Relaxed structures: Al0.0625Ga0.9375As0.5625Sb0.4375/In0.25Ga0.75As on InP(001)

Each layer is strained to the substrate's lattice, and an alloy is one quasirandom cell.

A superlattice of the two layers (Al2As39Ga39In7Sb9), relaxed in r2SCAN:
96
Lattice="8.3226 0 0 0 8.3226 0 0 0 34.3861" pbc="T T T"
Ga 4.212 0.028 0.819
Al 8.281 0.003 0.832
Ga 4.293 4.131 0.82
Ga 8.191 4.161 0.806
As 2.094 0.022 2.153
As 6.236 0.012 2.238
Sb 2.085 4.148 2.225
As 6.236 4.145 2.311
Ga 6.171 6.274 3.614
Ga 2.167 6.369 3.62
Ga 2.084 1.963 3.687
Ga 6.238 2.039 3.672
As 0 2.007 5.059
As 4.161 2.032 5.051
Sb 0.008 6.283 5.108
As 4.166 6.299 5.05
Ga 4.154 4.162 6.334
Ga 0.011 4.025 6.446
Ga 4.168 0.011 6.518
Ga 8.318 0.105 6.629
As 6.211 0.045 7.942
Sb 6.208 4.13 7.949
As 2.112 0.044 7.962
Sb 2.118 4.13 7.963
Ga 6.242 6.366 9.349
Ga 2.078 6.349 9.378
Ga 2.188 1.985 9.49
Ga 6.138 1.967 9.464
As 4.178 2.003 10.94
Sb 4.175 6.293 10.93
Sb 8.31 2.024 10.956
Sb 8.306 6.312 10.951
Ga 4.241 4.044 12.301
Ga 8.219 4.166 12.443
Ga 4.161 0.093 12.498
Al 0.005 0.01 12.643
Sb 2.13 4.142 13.846
As 6.172 4.131 13.823
As 6.197 0.034 13.919
As 2.129 0.042 13.958
Ga 6.108 6.221 15.197
Ga 6.211 2.108 15.301
Ga 2.234 6.312 15.321
Ga 2.107 2.039 15.42
Sb 8.29 6.17 16.638
As 8.281 2.161 16.678
As 4.203 2.076 16.775
As 4.217 6.251 16.779
Ga 4.229 0.012 18.173
In 8.251 0.081 18.236
Ga 8.278 4.082 18.195
Ga 4.199 4.15 18.155
As 2.19 0.011 19.532
As 2.085 4.138 19.459
As 6.227 4.133 19.64
As 6.129 0.018 19.754
In 2.09 6.219 21.043
Ga 6.221 6.216 21.046
In 2.112 2.094 21.082
Ga 6.198 2.099 21.116
As 8.231 2.079 22.536
As 4.262 6.223 22.522
As 8.212 6.238 22.495
As 4.243 2.09 22.601
Ga 4.207 4.185 23.906
Ga 8.266 4.177 23.888
Ga 4.211 8.291 23.908
Ga 8.267 8.301 23.891
As 2.085 4.251 25.178
As 2.075 8.228 25.204
As 6.228 4.163 25.315
As 6.243 8.318 25.338
In 2.1 2.094 26.672
Ga 6.227 2.095 26.691
Ga 2.094 6.221 26.654
Ga 6.23 6.226 26.685
As 8.318 6.152 28.002
As 8.222 2.173 28.095
As 4.172 6.241 28.082
As 4.266 2.079 28.17
Ga 4.21 4.181 29.501
Ga 8.269 4.189 29.489
Ga 4.212 8.302 29.508
In 8.287 8.296 29.503
As 2.074 4.169 30.767
As 2.184 8.315 30.874
As 6.241 4.189 30.964
As 6.155 8.299 31.024
Ga 6.231 2.084 32.344
In 2.082 2.115 32.374
In 2.101 6.207 32.401
Ga 6.218 6.241 32.4
As 4.274 2.094 33.824
As 8.204 2.075 33.831
As 8.213 6.251 33.848
As 4.269 6.227 33.889
